Relaxed crystal structures

DyRhSn (P-62m), relaxed in r2SCAN:
{"group": "P-62m", "cell": {"a": 7.543, "c": 3.804}, "sites": [["Dy", "3f", 0.4055, 0, 0], ["Rh", "1a", 0, 0, 0], ["Rh", "2d", "1/3", "2/3", 0.5], ["Sn", "3g", 0.738, 0, 0.5]]}

DyIrSn (P-62m), relaxed in r2SCAN:
{"group": "P-62m", "cell": {"a": 7.425, "c": 3.952}, "sites": [["Dy", "3f", 0.4069, 0, 0], ["Ir", "1a", 0, 0, 0], ["Ir", "2d", "1/3", "2/3", 0.5], ["Sn", "3g", 0.7417, 0, 0.5]]}

Dy3IrPt2Sn3 (P-62m), relaxed in r2SCAN:
{"group": "P-62m", "cell": {"a": 7.475, "c": 3.967}, "sites": [["Dy", "3f", 0.4041, 0, 0], ["Ir", "1a", 0, 0, 0], ["Pt", "2d", "1/3", "2/3", 0.5], ["Sn", "3g", 0.7441, 0, 0.5]]}

Dy3RuPt2Sn3 (P-62m), relaxed in r2SCAN:
{"group": "P-62m", "cell": {"a": 7.59, "c": 3.834}, "sites": [["Dy", "3f", 0.4044, 0, 0], ["Ru", "1a", 0, 0, 0], ["Pt", "2d", "1/3", "2/3", 0.5], ["Sn", "3g", 0.7425, 0, 0.5]]}

Sc3RuPt2Sn3 (P-62m), relaxed in r2SCAN:
{"group": "P-62m", "cell": {"a": 7.579, "c": 3.435}, "sites": [["Sc", "3f", 0.3896, 0, 0], ["Ru", "1a", 0, 0, 0], ["Pt", "2d", "1/3", "2/3", 0.5], ["Sn", "3g", 0.7242, 0, 0.5]]}

ScIrSn (P-62m), relaxed in r2SCAN:
{"group": "P-62m", "cell": {"a": 7.534, "c": 3.441}, "sites": [["Sc", "3f", 0.3938, 0, 0], ["Ir", "1a", 0, 0, 0], ["Ir", "2d", "1/3", "2/3", 0.5], ["Sn", "3g", 0.7237, 0, 0.5]]}

Sc3OsPt2Sn3 (P-62m), relaxed in r2SCAN:
{"group": "P-62m", "cell": {"a": 7.561, "c": 3.483}, "sites": [["Sc", "3f", 0.3889, 0, 0], ["Os", "1a", 0, 0, 0], ["Pt", "2d", "1/3", "2/3", 0.5], ["Sn", "3g", 0.7241, 0, 0.5]]}
